Relaxed crystal structures

Zr5Ti7O24 (Pc), relaxed in r2SCAN:
{"group": "Pc", "cell": {"a": 5.352, "b": 14.392, "c": 11.375, "beta": 118.16}, "sites": [["Zr", "2a", 0, 0.0793, 0], ["Zr", "2a", -0.0001, 0.2516, 0.466], ["Zr", "2a", 0.2874, 0.2568, 0.2207], ["Zr", "2a", 0.4994, 0.2549, 0.9707], ["Zr", "2a", 0.7786, 0.251, 0.7159], ["Ti", "2a", 0.2982, 0.4179, 0.6835], ["Ti", "2a", 0.3534, 0.0835, 0.7489], ["Ti", "2a", 0.4155, 0.4204, 0.4347], ["Ti", "2a", 0.4724, 0.0847, 0.4928], ["Ti", "2a", 0.8022, 0.4223, 0.1843], ["Ti", "2a", 0.8403, 0.0845, 0.2418], ["Ti", "2a", 0.9175, 0.419, 0.9337], ["O", "2a", 0.0141, 0.3302, 0.6259], ["O", "2a", 0.0565, 0.34, 0.328], ["O", "2a", 0.072, 0.0065, 0.1698], ["O", "2a", 0.0834, 0.3317, 0.8738], ["O", "2a", 0.0777, 0.0225, 0.4038], ["O", "2a", 0.1894, 0.4887, 0.5177], ["O", "2a", 0.1939, 0.1678, 0.8156], ["O", "2a", 0.198, 0.4902, 0.2686], ["O", "2a", 0.2263, 0.1692, 0.3536], ["O", "2a", 0.2847, 0.1814, 0.065], ["O", "2a", 0.3235, 0.1621, 0.6029], ["O", "2a", 0.4477, 0.3372, 0.5779], ["O", "2a", 0.5115, 0.3382, 0.1253], ["O", "2a", 0.5539, 0.3383, 0.8287], ["O", "2a", 0.5504, 0.0024, 0.6509], ["O", "2a", 0.5774, 0.0079, 0.909], ["O", "2a", 0.5922, 0.3347, 0.3775], ["O", "2a", 0.6928, 0.4904, 0.0182], ["O", "2a", 0.6956, 0.4869, 0.7674], ["O", "2a", 0.6945, 0.1738, 0.3105], ["O", "2a", 0.7139, 0.1636, 0.8478], ["O", "2a", 0.7669, 0.1699, 0.5606], ["O", "2a", 0.8276, 0.1657, 0.1039], ["O", "2a", 0.9457, 0.339, 0.0776]]}

LiAlO2 (R-3m), no spin, relaxed in r2SCAN:
{"group": "R-3m", "cell": {"a": 2.797, "c": 14.161}, "sites": [["Li", "3a", 0, 0, 0], ["Al", "3b", 0, 0, 0.5], ["O", "6c", 0, 0, 0.2385]]}

CuAlO2 (R-3m), no spin, relaxed in r2SCAN:
{"group": "R-3m", "cell": {"a": 2.804, "c": 16.265}, "sites": [["Cu", "3a", 0, 0, 0], ["Al", "3b", 0, 0, 0.5], ["O", "6c", 0, 0, 0.2278]]}
